Relaxed structures from a DFT study of Mn on Cu's site at the 1/2⟨110⟩ edge dislocation in Cu (Fm-3m)

They can include metastable forms and reference structures, such as a clean host or a free molecule. Learned potentials proposed many of the starting structures, and made any amorphous part.

The defect in the dipole's cell (Cu743Mn, net moment 3.6 μB), relaxed in PBEsol with the first 502 atoms held:
744
Lattice="39.2928 0 0 0.0652 24.6673 2.1821 0 0 8.7284" pbc="T T T"
Cu 12.999 1.242 0.629
Cu 15.63 1.194 0.639
Cu 18.799 7.198 0.646
Cu 26.096 0.787 0.714
Cu 28.706 0.751 0.716
Cu 31.32 0.75 0.717
Cu 33.928 0.782 0.716
Cu 23.487 0.863 0.704
Cu 36.534 0.855 0.705
Cu 20.872 0.974 0.684
Cu 39.145 0.963 0.687
Cu 18.251 1.096 0.66
Cu 4.413 7.314 0.707
Cu 16.393 7.328 0.745
Cu 6.801 7.376 0.841
Cu 14.007 7.36 0.882
Cu 9.194 7.347 0.952
Cu 11.606 7.337 0.968
Cu 11.69 3.262 1.247
Cu 1.09 3.043 1.344
Cu 19.637 3.057 1.338
Cu 3.714 3.163 1.313
Cu 6.355 3.248 1.277
Cu 14.358 3.248 1.267
Cu 17.007 3.177 1.303
Cu 9.016 3.266 1.251
Cu 25.071 9.005 1.345
Cu 27.552 8.967 1.328
Cu 30.038 8.955 1.322
Cu 32.524 8.962 1.328
Cu 35.009 8.998 1.342
Cu 27.433 2.8 1.384
Cu 30.016 2.782 1.385
Cu 32.599 2.797 1.386
Cu 35.184 2.846 1.381
Cu 22.25 2.94 1.364
Cu 24.846 2.852 1.379
Cu 37.776 2.931 1.367
Cu 22.6 9.085 1.366
Cu 37.483 9.075 1.36
Cu 0.648 9.191 1.385
Cu 20.147 9.207 1.397
Cu 17.708 9.346 1.448
Cu 25.18 15.216 1.362
Cu 34.923 15.206 1.37
Cu 22.742 15.31 1.433
Cu 15.269 9.433 1.52
Cu 20.303 15.45 1.482
Cu 17.848 15.568 1.511
Cu 12.832 9.444 1.587
Cu 10.356 5.27 1.825
Cu 13.034 5.269 1.841
Cu 4.961 5.233 1.935
Cu 15.742 5.24 1.909
Cu 7.671 5.276 1.856
Cu 28.846 17.306 1.912
Cu 31.258 17.299 1.918
Cu 21.044 5.02 2.031
Cu 38.989 5.01 2.039
Cu 2.3 5.124 2.001
Cu 18.425 5.138 1.986
Cu 26.448 17.282 2.005
Cu 33.654 17.268 2.021
Cu 28.745 4.833 2.072
Cu 31.298 4.831 2.073
Cu 23.625 4.925 2.056
Cu 26.189 4.862 2.068
Cu 33.853 4.858 2.071
Cu 36.414 4.918 2.061
Cu 28.811 11.034 2.053
Cu 31.277 11.031 2.054
Cu 33.744 11.046 2.075
Cu 23.883 11.112 2.106
Cu 26.346 11.054 2.075
Cu 36.209 11.102 2.103
Cu 21.429 11.22 2.137
Cu 24.061 17.325 2.143
Cu 18.982 11.357 2.171
Cu 16.533 11.468 2.212
Cu 21.652 17.459 2.234
Cu 27.432 23.404 2.246
Cu 30.076 23.39 2.249
Cu 32.718 23.4 2.246
Cu 24.803 23.457 2.235
Cu 35.344 23.451 2.234
Cu 22.181 23.559 2.213
Cu 19.561 23.681 2.189
Cu 16.947 23.789 2.17
Cu 19.193 17.585 2.266
Cu 14.316 1.224 2.814
Cu 16.941 1.15 2.831
Cu 24.998 6.94 2.784
Cu 27.512 6.899 2.781
Cu 30.03 6.886 2.78
Cu 32.547 6.896 2.782
Cu 35.064 6.934 2.784
Cu 22.495 7.017 2.787
Cu 37.572 7.008 2.784
Cu 0.765 7.115 2.794
Cu 20.02 7.13 2.805
Cu 3.209 7.248 2.841
Cu 25.143 13.148 2.826
Cu 27.597 13.119 2.782
Cu 30.048 13.114 2.764
Cu 32.5 13.112 2.784
Cu 34.956 13.138 2.828
Cu 30.013 0.746 2.898
Cu 24.791 0.82 2.893
Cu 27.4 0.765 2.898
Cu 32.625 0.761 2.899
Cu 35.231 0.814 2.894
Cu 22.18 0.915 2.877
Cu 37.838 0.906 2.879
Cu 19.562 1.036 2.854
Cu 17.591 7.269 2.869
Cu 22.69 13.235 2.871
Cu 20.244 13.369 2.907
Cu 17.794 13.494 2.938
Cu 5.608 7.36 2.953
Cu 15.2 7.36 2.996
Cu 20.692 19.578 3.042
Cu 18.099 19.684 3.009
Cu 12.81 7.347 3.118
Cu 7.995 7.365 3.088
Cu 23.334 19.458 3.099
Cu 10.399 7.336 3.155
Cu 26.039 19.384 3.182
Cu 28.735 19.375 3.229
Cu 31.409 19.37 3.226
Cu 34.108 19.375 3.173
Cu 7.683 3.263 3.444
Cu 10.353 3.264 3.428
Cu 13.026 3.259 3.437
Cu 20.946 2.996 3.534
Cu 39.077 2.984 3.539
Cu 2.4 3.104 3.512
Cu 18.324 3.12 3.504
Cu 5.032 3.214 3.477
Cu 15.685 3.222 3.467
Cu 23.833 9.04 3.537
Cu 26.311 8.982 3.518
Cu 28.795 8.958 3.506
Cu 31.281 8.956 3.506
Cu 33.767 8.975 3.517
Cu 36.248 9.031 3.533
Cu 26.4 15.2 3.506
Cu 28.835 15.202 3.456
Cu 31.267 15.197 3.458
Cu 33.703 15.189 3.514
Cu 26.14 2.821 3.565
Cu 28.725 2.787 3.567
Cu 31.308 2.786 3.568
Cu 33.891 2.817 3.567
Cu 23.549 2.892 3.555
Cu 36.479 2.884 3.558
Cu 21.371 9.142 3.562
Cu 38.715 9.129 3.553
Cu 18.926 9.278 3.602
Cu 36.143 15.245 3.589
Cu 23.96 15.253 3.582
Cu 21.523 15.38 3.643
Cu 14.05 9.445 3.74
Cu 16.489 9.4 3.664
Cu 19.077 15.513 3.68
Cu 16.613 15.611 3.704
Cu 22.108 21.536 3.732
Cu 19.487 21.659 3.703
Cu 16.885 21.76 3.683
Cu 24.745 21.429 3.769
Cu 27.402 21.386 3.801
Cu 30.075 21.38 3.811
Cu 32.746 21.379 3.798
Cu 35.399 21.422 3.766
Cu 9.018 5.274 4.016
Cu 11.693 5.269 4.009
Cu 17.093 5.196 4.133
Cu 6.315 5.265 4.074
Cu 14.385 5.262 4.051
Cu 27.644 17.294 4.13
Cu 30.053 17.308 4.084
Cu 32.459 17.282 4.141
Cu 24.909 4.889 4.246
Cu 35.132 4.884 4.25
Cu 22.338 4.968 4.228
Cu 37.699 4.961 4.234
Cu 0.993 5.065 4.204
Cu 19.741 5.077 4.194
Cu 3.622 5.183 4.154
Cu 27.579 11.041 4.244
Cu 30.044 11.031 4.232
Cu 32.511 11.035 4.245
Cu 27.468 4.844 4.253
Cu 30.021 4.828 4.255
Cu 32.575 4.841 4.255
Cu 25.114 11.077 4.273
Cu 34.978 11.068 4.271
Cu 37.438 11.149 4.3
Cu 22.654 11.16 4.304
Cu 20.205 11.288 4.336
Cu 25.255 17.287 4.257
Cu 34.846 17.277 4.274
Cu 15.642 23.831 4.346
Cu 17.758 11.419 4.373
Cu 15.305 11.501 4.418
Cu 22.862 17.388 4.38
Cu 20.428 17.526 4.438
Cu 26.115 23.425 4.424
Cu 28.753 23.394 4.43
Cu 31.399 23.391 4.43
Cu 34.033 23.419 4.424
Cu 23.492 23.503 4.407
Cu 36.653 23.495 4.406
Cu 20.87 23.62 4.383
Cu 18.253 23.739 4.361
Cu 17.949 17.636 4.453
Cu 20.872 0.974 5.048
Cu 18.251 1.096 5.024
Cu 12.999 1.242 4.993
Cu 15.63 1.194 5.003
Cu 26.254 6.915 4.964
Cu 28.771 6.889 4.962
Cu 31.288 6.888 4.963
Cu 33.806 6.911 4.966
Cu 23.744 6.974 4.967
Cu 36.32 6.966 4.966
Cu 21.253 7.069 4.975
Cu 38.819 7.058 4.969
Cu 1.993 7.179 4.992
Cu 18.799 7.198 5.011
Cu 26.37 13.128 4.984
Cu 28.823 13.116 4.951
Cu 31.274 13.112 4.952
Cu 33.728 13.119 4.987
Cu 23.916 13.183 5.031
Cu 36.183 13.174 5.033
Cu 26.096 0.787 5.079
Cu 28.706 0.751 5.08
Cu 31.32 0.75 5.081
Cu 33.928 0.782 5.08
Cu 23.487 0.863 5.068
Cu 36.534 0.855 5.07
Cu 39.145 0.963 5.051
Cu 4.413 7.314 5.071
Cu 16.393 7.328 5.109
Cu 21.467 13.3 5.072
Cu 19.02 13.436 5.105
Cu 16.565 13.54 5.136
Cu 6.801 7.376 5.206
Cu 14.007 7.36 5.246
Cu 22.005 19.517 5.248
Cu 19.391 19.634 5.205
Cu 16.812 19.727 5.182
Cu 9.194 7.347 5.316
Cu 11.606 7.337 5.332
Cu 24.681 19.411 5.322
Cu 35.464 19.403 5.313
Cu 27.392 19.376 5.395
Cu 30.071 19.374 5.415
Cu 32.754 19.367 5.389
Cu 6.355 3.248 5.641
Cu 14.358 3.248 5.632
Cu 9.016 3.266 5.615
Cu 11.69 3.262 5.612
Cu 30.051 15.202 5.632
Cu 27.433 2.8 5.749
Cu 35.184 2.846 5.746
Cu 22.25 2.94 5.728
Cu 24.846 2.852 5.743
Cu 37.776 2.931 5.731
Cu 1.09 3.043 5.708
Cu 19.637 3.057 5.702
Cu 3.714 3.163 5.677
Cu 17.007 3.177 5.668
Cu 25.071 9.005 5.709
Cu 27.552 8.967 5.693
Cu 30.038 8.955 5.686
Cu 32.524 8.962 5.692
Cu 35.009 8.998 5.707
Cu 22.6 9.085 5.73
Cu 37.483 9.075 5.724
Cu 25.18 15.216 5.727
Cu 27.619 15.199 5.657
Cu 32.484 15.189 5.662
Cu 34.923 15.206 5.734
Cu 30.016 2.782 5.75
Cu 32.599 2.797 5.75
Cu 0.648 9.191 5.75
Cu 20.147 9.207 5.761
Cu 17.708 9.346 5.812
Cu 22.742 15.31 5.798
Cu 20.303 15.45 5.846
Cu 15.269 9.433 5.884
Cu 17.848 15.568 5.875
Cu 23.424 21.477 5.933
Cu 20.795 21.598 5.898
Cu 18.184 21.713 5.874
Cu 12.832 9.444 5.951
Cu 26.071 21.399 5.969
Cu 28.737 21.382 5.991
Cu 31.411 21.378 5.99
Cu 34.075 21.391 5.966
Cu 7.671 5.276 6.22
Cu 10.356 5.27 6.189
Cu 13.034 5.268 6.205
Cu 18.425 5.138 6.35
Cu 4.961 5.233 6.299
Cu 15.742 5.24 6.273
Cu 28.846 17.306 6.276
Cu 31.258 17.299 6.282
Cu 28.745 4.833 6.436
Cu 31.298 4.831 6.437
Cu 23.625 4.925 6.421
Cu 26.189 4.862 6.432
Cu 33.853 4.858 6.435
Cu 36.414 4.918 6.425
Cu 21.044 5.02 6.395
Cu 38.989 5.01 6.403
Cu 2.3 5.124 6.365
Cu 28.811 11.034 6.417
Cu 31.277 11.031 6.418
Cu 33.744 11.046 6.439
Cu 26.346 11.054 6.439
Cu 26.448 17.282 6.369
Cu 33.654 17.268 6.385
Cu 23.883 11.112 6.471
Cu 36.209 11.102 6.468
Cu 21.429 11.22 6.501
Cu 18.982 11.357 6.535
Cu 24.061 17.325 6.507
Cu 16.947 23.789 6.534
Cu 16.533 11.468 6.577
Cu 21.652 17.459 6.599
Cu 19.193 17.585 6.631
Cu 27.432 23.404 6.61
Cu 30.076 23.39 6.613
Cu 32.718 23.4 6.61
Cu 24.803 23.457 6.599
Cu 35.344 23.451 6.598
Cu 22.181 23.559 6.577
Cu 19.561 23.681 6.553
Cu 24.998 6.94 7.148
Cu 27.512 6.899 7.145
Cu 30.03 6.886 7.144
Cu 32.547 6.896 7.146
Cu 35.064 6.934 7.148
Cu 37.572 7.008 7.148
Cu 27.597 13.119 7.146
Cu 30.049 13.114 7.128
Cu 32.5 13.112 7.148
Cu 22.18 0.915 7.241
Cu 37.838 0.906 7.243
Cu 19.562 1.036 7.218
Cu 14.316 1.224 7.178
Cu 16.941 1.15 7.195
Cu 22.495 7.017 7.151
Cu 0.765 7.115 7.157
Cu 20.02 7.13 7.168
Cu 3.209 7.248 7.204
Cu 17.591 7.269 7.233
Cu 25.143 13.148 7.19
Cu 34.956 13.138 7.192
Cu 22.69 13.235 7.235
Cu 30.013 0.746 7.262
Cu 24.791 0.82 7.256
Cu 27.4 0.765 7.262
Cu 32.625 0.761 7.263
Cu 35.231 0.814 7.258
Cu 5.608 7.36 7.316
Cu 20.244 13.369 7.271
Cu 17.794 13.494 7.303
Cu 15.2 7.36 7.36
Cu 20.692 19.578 7.406
Cu 18.099 19.684 7.374
Cu 10.399 7.336 7.519
Cu 12.809 7.347 7.482
Cu 7.995 7.365 7.452
Cu 26.039 19.384 7.546
Cu 34.108 19.375 7.537
Cu 23.334 19.458 7.463
Cu 28.735 19.375 7.593
Cu 31.409 19.37 7.59
Cu 5.032 3.214 7.841
Cu 15.685 3.222 7.83
Cu 7.683 3.263 7.808
Cu 10.353 3.264 7.792
Cu 13.026 3.259 7.801
Cu 28.835 15.202 7.82
Cu 31.267 15.197 7.823
Cu 26.14 2.821 7.929
Cu 28.725 2.787 7.931
Cu 31.308 2.786 7.932
Cu 33.891 2.817 7.931
Cu 23.549 2.892 7.919
Cu 36.479 2.884 7.921
Cu 20.946 2.996 7.898
Cu 39.077 2.984 7.902
Cu 2.4 3.104 7.875
Cu 18.324 3.12 7.868
Cu 23.833 9.04 7.901
Cu 26.311 8.982 7.882
Cu 28.795 8.958 7.869
Cu 31.281 8.956 7.869
Cu 33.767 8.975 7.881
Cu 36.248 9.031 7.896
Cu 21.371 9.142 7.926
Cu 38.715 9.129 7.917
Cu 26.4 15.2 7.871
Cu 33.703 15.189 7.878
Cu 23.96 15.253 7.947
Cu 18.926 9.278 7.965
Cu 16.489 9.4 8.028
Cu 36.143 15.245 7.954
Cu 21.523 15.379 8.007
Cu 19.077 15.513 8.045
Cu 16.885 21.76 8.048
Cu 14.05 9.445 8.104
Cu 16.613 15.611 8.069
Cu 24.745 21.429 8.134
Cu 35.399 21.422 8.13
Cu 22.108 21.536 8.097
Cu 19.487 21.659 8.067
Cu 27.402 21.386 8.165
Cu 30.075 21.38 8.176
Cu 32.746 21.379 8.162
Cu 6.315 5.265 8.438
Cu 9.018 5.274 8.38
Cu 11.693 5.269 8.373
Cu 14.385 5.262 8.414
Cu 30.053 17.308 8.448
Cu 3.622 5.183 8.518
Cu 17.093 5.196 8.497
Cu 27.644 17.294 8.494
Cu 32.459 17.282 8.506
Cu 27.468 4.844 8.616
Cu 30.021 4.828 8.618
Cu 32.575 4.841 8.619
Cu 24.909 4.889 8.609
Cu 35.132 4.884 8.613
Cu 22.338 4.968 8.592
Cu 37.699 4.961 8.597
Cu 0.993 5.065 8.568
Cu 19.741 5.077 8.558
Cu 27.579 11.041 8.608
Cu 30.044 11.031 8.596
Cu 32.511 11.035 8.608
Cu 25.114 11.077 8.637
Cu 34.978 11.068 8.635
Cu 25.255 17.287 8.622
Cu 34.846 17.277 8.638
Cu 37.438 11.149 8.663
Cu 22.654 11.16 8.668
Cu 20.205 11.288 8.699
Cu 17.758 11.419 8.737
Cu 22.862 17.388 8.744
Cu 20.87 23.62 8.748
Cu 18.253 23.739 8.725
Cu 15.642 23.831 8.711
Cu 15.305 11.501 8.782
Cu 20.428 17.526 8.803
Cu 17.949 17.636 8.818
Cu 26.115 23.425 8.789
Cu 28.753 23.394 8.795
Cu 31.399 23.391 8.795
Cu 34.033 23.419 8.789
Cu 23.492 23.503 8.771
Cu 36.653 23.495 8.771
Cu 26.254 6.915 9.328
Cu 28.771 6.889 9.326
Cu 31.288 6.888 9.327
Cu 33.806 6.911 9.329
Cu 23.744 6.974 9.331
Cu 36.32 6.966 9.33
Cu 21.253 7.069 9.338
Cu 38.819 7.058 9.332
Cu 26.37 13.128 9.349
Cu 28.823 13.116 9.315
Cu 31.274 13.112 9.317
Cu 1.993 7.179 9.356
Cu 33.728 13.119 9.352
Cu 23.916 13.183 9.396
Cu 36.183 13.174 9.398
Cu 21.467 13.3 9.436
Cu 19.02 13.436 9.47
Cu 16.565 13.54 9.501
Cu 16.812 19.727 9.546
Cu 22.005 19.517 9.613
Cu 19.391 19.634 9.57
Cu 24.681 19.411 9.687
Cu 35.464 19.403 9.677
Cu 27.392 19.376 9.76
Cu 30.071 19.374 9.78
Cu 32.754 19.367 9.753
Cu 27.619 15.199 10.022
Cu 30.051 15.202 9.997
Cu 32.484 15.189 10.027
Cu 18.184 21.713 10.239
Cu 26.071 21.399 10.334
Cu 34.075 21.391 10.331
Cu 23.424 21.477 10.297
Cu 20.795 21.598 10.263
Cu 28.737 21.382 10.356
Cu 31.411 21.378 10.355
Cu 5.089 1.186 0.642
Cu 7.713 1.241 0.629
Cu 10.354 1.254 0.626
Cu 2.47 1.083 0.664
Cu 3.089 9.328 1.431
Cu 37.36 15.303 1.44
Cu 5.527 9.431 1.499
Cu 0.507 15.44 1.486
Cu 2.963 15.56 1.514
Cu 5.437 15.639 1.537
Cu 15.376 15.644 1.532
Cu 12.895 15.679 1.547
Cu 10.4 9.441 1.607
Cu 7.966 9.454 1.572
Cu 7.922 15.679 1.552
Cu 10.409 15.69 1.553
Cu 38.664 11.207 2.131
Cu 1.818 11.342 2.164
Cu 4.266 11.46 2.204
Cu 36.04 17.319 2.158
Cu 38.454 17.452 2.244
Cu 37.962 23.55 2.213
Cu 1.287 23.67 2.191
Cu 3.9 23.78 2.171
Cu 6.506 23.86 2.156
Cu 9.114 23.894 2.157
Cu 11.728 23.894 2.16
Cu 14.339 23.863 2.161
Cu 6.72 11.517 2.253
Cu 9.175 11.531 2.287
Cu 11.626 11.528 2.29
Cu 14.078 11.518 2.259
Cu 1.623 17.576 2.271
Cu 4.112 17.67 2.275
Cu 6.636 17.729 2.275
Cu 14.191 17.732 2.276
Cu 16.7 17.678 2.273
Cu 9.166 17.755 2.277
Cu 11.675 17.756 2.278
Cu 3.78 1.138 2.835
Cu 6.399 1.221 2.816
Cu 9.031 1.252 2.809
Cu 11.678 1.251 2.809
Cu 1.16 1.023 2.858
Cu 37.407 13.226 2.871
Cu 0.56 13.357 2.906
Cu 3.009 13.483 2.937
Cu 5.47 13.569 2.969
Cu 7.937 13.606 2.996
Cu 10.404 13.612 3.007
Cu 12.87 13.604 2.996
Cu 15.335 13.572 2.97
Cu 0.146 19.568 3.04
Cu 2.736 19.674 3.009
Cu 5.305 19.755 2.985
Cu 7.865 19.801 2.98
Cu 10.42 19.816 2.986
Cu 12.973 19.804 2.988
Cu 15.53 19.761 2.993
Cu 36.805 19.451 3.092
Cu 1.869 9.258 3.587
Cu 4.307 9.388 3.644
Cu 38.578 15.371 3.648
Cu 6.747 9.449 3.721
Cu 1.73 15.502 3.684
Cu 4.195 15.602 3.705
Cu 6.678 15.663 3.726
Cu 9.168 15.684 3.733
Cu 11.654 15.686 3.734
Cu 14.137 15.665 3.722
Cu 38.032 21.528 3.731
Cu 1.356 21.648 3.704
Cu 3.957 21.751 3.682
Cu 6.545 21.829 3.664
Cu 14.297 21.828 3.675
Cu 9.128 21.857 3.67
Cu 11.711 21.858 3.673
Cu 9.184 9.447 3.779
Cu 11.616 9.439 3.785
Cu 0.595 11.273 4.329
Cu 5.203 23.824 4.345
Cu 7.809 23.881 4.339
Cu 10.42 23.898 4.341
Cu 13.033 23.883 4.342
Cu 3.039 11.402 4.364
Cu 5.492 11.496 4.408
Cu 37.241 17.383 4.392
Cu 0.386 17.517 4.443
Cu 5.37 17.703 4.444
Cu 7.904 17.745 4.445
Cu 39.272 23.609 4.384
Cu 2.595 23.728 4.362
Cu 7.948 11.528 4.453
Cu 10.402 11.525 4.475
Cu 12.851 11.525 4.461
Cu 2.864 17.626 4.458
Cu 12.934 17.747 4.458
Cu 15.446 17.709 4.457
Cu 10.421 17.757 4.462
Cu 2.47 1.083 5.028
Cu 5.089 1.186 5.006
Cu 7.713 1.242 4.993
Cu 10.354 1.255 4.99
Cu 38.631 13.289 5.072
Cu 1.783 13.423 5.105
Cu 4.234 13.524 5.132
Cu 6.703 13.586 5.164
Cu 9.174 13.603 5.184
Cu 11.637 13.609 5.187
Cu 14.102 13.593 5.167
Cu 38.13 19.509 5.244
Cu 1.446 19.624 5.204
Cu 4.024 19.718 5.18
Cu 6.586 19.794 5.159
Cu 9.141 19.811 5.166
Cu 11.695 19.812 5.168
Cu 14.251 19.786 5.171
Cu 3.089 9.327 5.795
Cu 37.36 15.303 5.804
Cu 5.526 9.431 5.863
Cu 7.966 9.454 5.937
Cu 0.506 15.44 5.851
Cu 2.959 15.557 5.877
Cu 5.43 15.625 5.893
Cu 15.376 15.643 5.896
Cu 7.929 15.666 5.908
Cu 10.412 15.687 5.917
Cu 12.895 15.679 5.912
Cu 36.717 21.47 5.93
Cu 39.342 21.589 5.898
Cu 2.658 21.703 5.874
Cu 5.251 21.795 5.857
Cu 7.838 21.848 5.851
Cu 13.004 21.848 5.855
Cu 15.59 21.799 5.86
Cu 10.42 21.862 5.854
Cu 10.4 9.441 5.972
Cu 38.664 11.208 6.496
Cu 1.818 11.341 6.529
Cu 36.038 17.319 6.522
Cu 3.899 23.781 6.535
Cu 6.506 23.86 6.522
Cu 9.115 23.895 6.522
Cu 11.727 23.895 6.523
Cu 14.338 23.863 6.525
Cu 4.265 11.459 6.568
Cu 6.72 11.518 6.615
Cu 14.078 11.518 6.624
Cu 38.45 17.452 6.608
Cu 1.612 17.576 6.635
Cu 4.105 17.67 6.638
Mn 6.637 17.729 6.64
Cu 14.194 17.732 6.64
Cu 16.702 17.677 6.637
Cu 9.172 17.756 6.641
Cu 11.686 17.756 6.642
Cu 37.962 23.55 6.577
Cu 1.288 23.67 6.555
Cu 9.175 11.53 6.651
Cu 11.626 11.528 6.655
Cu 1.159 1.025 7.223
Cu 3.78 1.139 7.199
Cu 6.399 1.222 7.179
Cu 9.031 1.252 7.173
Cu 11.679 1.253 7.174
Cu 37.408 13.226 7.235
Cu 0.561 13.357 7.272
Cu 3.01 13.484 7.302
Cu 5.47 13.565 7.333
Cu 15.334 13.572 7.334
Cu 7.937 13.601 7.36
Cu 10.403 13.613 7.371
Cu 12.869 13.604 7.362
Cu 0.145 19.568 7.403
Cu 2.732 19.677 7.373
Cu 5.295 19.767 7.36
Cu 7.875 19.816 7.354
Cu 10.424 19.818 7.35
Cu 12.974 19.804 7.351
Cu 15.53 19.761 7.357
Cu 36.806 19.451 7.456
Cu 1.87 9.259 7.952
Cu 4.307 9.388 8.009
Cu 38.579 15.372 8.012
Cu 1.733 15.504 8.048
Cu 3.949 21.76 8.049
Cu 6.545 21.828 8.035
Cu 14.296 21.828 8.039
Cu 9.136 21.867 8.038
Cu 11.714 21.86 8.037
Cu 9.184 9.448 8.143
Cu 6.747 9.451 8.084
Cu 4.199 15.606 8.07
Cu 6.679 15.651 8.097
Cu 9.164 15.688 8.098
Cu 11.651 15.687 8.098
Cu 14.136 15.665 8.087
Cu 38.032 21.528 8.095
Cu 1.354 21.65 8.068
Cu 11.616 9.441 8.15
Cu 0.596 11.274 8.694
Cu 3.041 11.406 8.73
Cu 39.271 23.61 8.749
Cu 2.591 23.732 8.728
Cu 5.203 23.825 8.71
Cu 7.809 23.881 8.703
Cu 10.424 23.903 8.707
Cu 13.034 23.883 8.706
Cu 5.492 11.498 8.773
Cu 7.948 11.529 8.818
Cu 10.4 11.53 8.84
Cu 12.851 11.526 8.825
Cu 37.241 17.383 8.756
Cu 0.386 17.517 8.81
Cu 2.864 17.628 8.818
Cu 5.369 17.705 8.834
Cu 7.904 17.747 8.835
Cu 12.934 17.748 8.825
Cu 15.446 17.709 8.82
Cu 10.421 17.76 8.822
Cu 38.631 13.289 9.436
Cu 1.785 13.425 9.469
Cu 4.239 13.534 9.499
Cu 6.703 13.585 9.535
Cu 14.102 13.593 9.531
Cu 4.018 19.721 9.546
Cu 6.586 19.782 9.528
Cu 9.147 19.815 9.532
Cu 11.698 19.814 9.533
Cu 14.251 19.787 9.536
Cu 9.169 13.612 9.55
Cu 11.636 13.611 9.551
Cu 38.129 19.509 9.609
Cu 1.443 19.625 9.569
Cu 2.656 21.704 10.239
Cu 5.251 21.792 10.22
Cu 7.838 21.844 10.214
Cu 13.005 21.848 10.221
Cu 15.59 21.799 10.224
Cu 10.422 21.863 10.219
Cu 36.717 21.47 10.294
Cu 39.341 21.59 10.264
